Relaxed surfaces of InSbO4 (P21/c)

Miller indices refer to the conventional cell with roughly a = 5.7 Å, b = 4.8 Å, c = 5.7 Å, beta = 111.5°. A slab's termination, or an adsorbate's site, needn't be the most stable one. Unless it was free, the lattice is the bulk crystal's, which may come from another functional.

A (11-1) slab (8 In, 32 O and 8 Sb atoms), relaxed in r2SCAN+rVV10:
48
Lattice="6.4604 0 0 3.1785 6.7108 0 0 0 27.1112" pbc="T T F"
O 7.842 6.423 7.112
O 1.752 0.153 7.195
In 6.418 0.013 8.192
O 6.303 2.201 8.248
O 3.355 4.56 8.294
O 3.333 2.065 8.376
Sb 6.424 6.71 8.364
In 8.053 3.395 8.612
O 6.272 4.665 8.622
Sb 4.801 3.345 8.706
O 4.753 0.037 9.684
O 1.734 0.128 9.804
O 4.741 3.25 10.625
O 1.734 3.481 10.696
Sb 1.645 0.06 11.765
In 4.883 0.063 11.758
O 6.614 1.318 11.778
O 3.342 5.395 11.762
O 6.325 5.528 11.929
O 3.128 1.419 11.991
Sb 3.219 3.412 11.98
In 6.477 3.419 12.036
O 4.717 3.369 13.208
O 1.751 3.54 13.311
O 4.709 6.695 13.801
O 5.025 0.155 13.904
Sb 0.063 0.112 15.131
In 3.265 0.105 15.075
O 6.614 2.104 15.12
O 6.596 4.706 15.183
O 3.128 2.206 15.333
Sb 8.097 3.464 15.346
O 3.118 4.84 15.35
In 4.86 3.461 15.353
O 1.548 0.043 16.416
O 5.001 0.274 16.486
O 8.008 3.396 17.307
O 4.989 3.487 17.428
Sb 4.941 0.179 18.406
In 1.689 0.128 18.499
O 6.649 5.57 18.49
O 6.409 1.459 18.735
Sb 6.497 3.525 18.747
O 3.105 5.674 18.817
O 3.439 1.323 18.863
In 3.324 3.51 18.919
O 7.99 3.37 19.916
O 5.079 3.811 19.999

A (10-1) slab (6 In, 24 O and 6 Sb atoms), relaxed in r2SCAN+rVV10:
36
Lattice="4.7848 0 0 0 6.4604 0 0 0 27.9613" pbc="T T F"
O 4.212 4.691 7
O 3.889 1.78 7.134
In 4.656 0.014 7.988
Sb 4.692 3.218 8.122
O 1.006 1.723 8.836
O 1.064 4.713 8.95
O 3.229 6.298 9.533
O 3.447 3.331 9.633
In 2.355 1.574 10.445
Sb 2.35 4.819 10.455
O 1.32 6.307 11.331
O 1.516 3.308 11.364
O 3.926 1.444 11.868
O 3.699 4.923 11.939
In 4.746 3.178 12.803
Sb 4.744 6.408 12.804
O 0.994 1.432 13.685
O 0.792 4.912 13.727
O 3.184 3.034 14.234
O 3.386 0.054 14.276
Sb 2.351 1.538 15.157
In 2.354 4.769 15.158
O 1.307 3.024 16.022
O 1.533 0.042 16.093
O 3.713 1.639 16.631
O 3.909 4.639 16.597
Sb 4.743 3.128 17.506
In 4.747 6.372 17.516
O 1.055 4.616 18.328
O 0.836 1.648 18.428
O 3.456 3.233 19.011
O 3.398 6.223 19.125
Sb 2.299 4.728 19.84
In 2.263 1.472 19.974
O 1.497 6.167 20.827
O 1.819 3.255 20.961

A (11-1) slab (12 In, 48 O and 12 Sb atoms), relaxed in r2SCAN+rVV10 with the first 24 atoms held:
72
Lattice="6.4604 0 0 3.1785 6.7108 0 0 0 33.8211" pbc="T T F"
O 4.716 6.708 13.88
O 5.015 0.175 13.993
O 6.615 2.113 15.14
O 6.604 4.707 15.149
In 3.282 0.112 15.233
Sb 6.512 0.112 15.233
In 4.871 3.468 15.233
Sb 8.101 3.468 15.233
O 3.138 2.228 15.317
O 3.127 4.823 15.326
O 1.549 0.049 16.474
O 5.026 0.228 16.586
O 7.998 3.408 17.235
O 5.015 3.587 17.347
O 3.426 1.408 18.504
O 6.615 5.524 18.495
In 1.693 0.168 18.588
Sb 4.923 0.168 18.588
In 3.282 3.524 18.588
Sb 6.512 3.524 18.588
O 6.409 1.523 18.681
O 3.138 5.64 18.672
O 8.009 3.46 19.829
O 5.026 3.639 19.941
O 7.848 6.376 7.19
O 1.757 0.145 7.252
O 6.309 2.214 8.181
In 6.426 0.02 8.263
O 3.367 4.562 8.252
Sb 3.247 0 8.43
O 3.335 2.065 8.354
In 8.058 3.415 8.544
Sb 4.804 3.343 8.663
O 6.273 4.664 8.674
O 4.755 0.082 9.75
O 1.729 0.13 9.864
O 4.735 3.245 10.581
O 1.746 3.477 10.635
Sb 1.642 0.063 11.842
In 4.879 0.08 11.844
O 6.614 1.324 11.825
O 3.335 5.398 11.784
Sb 3.221 3.412 11.923
In 6.479 3.431 11.945
O 3.123 1.43 12.006
O 6.328 5.533 11.957
O 4.728 3.362 13.136
O 1.743 3.545 13.243
O 4.821 0.09 20.578
O 1.836 0.274 20.685
O 3.441 2.206 21.815
Sb 3.343 0.224 21.898
In 6.546 0.205 21.876
O 3.414 4.813 21.864
O 6.41 2.311 21.996
In 1.685 3.556 21.977
Sb 4.921 3.573 21.979
O 6.407 4.949 22.037
O 4.818 0.159 23.186
O 1.829 0.391 23.24
O 4.834 3.506 23.957
O 1.809 3.554 24.071
O 3.469 5.682 25.147
Sb 1.759 0.293 25.158
In 4.966 0.221 25.277
Sb 3.317 3.636 25.391
O 3.229 1.571 25.468
O 6.715 1.422 25.64
In 6.598 3.616 25.558
O 6.376 5.784 25.57
O 4.806 3.491 26.569
O 1.894 3.971 26.632
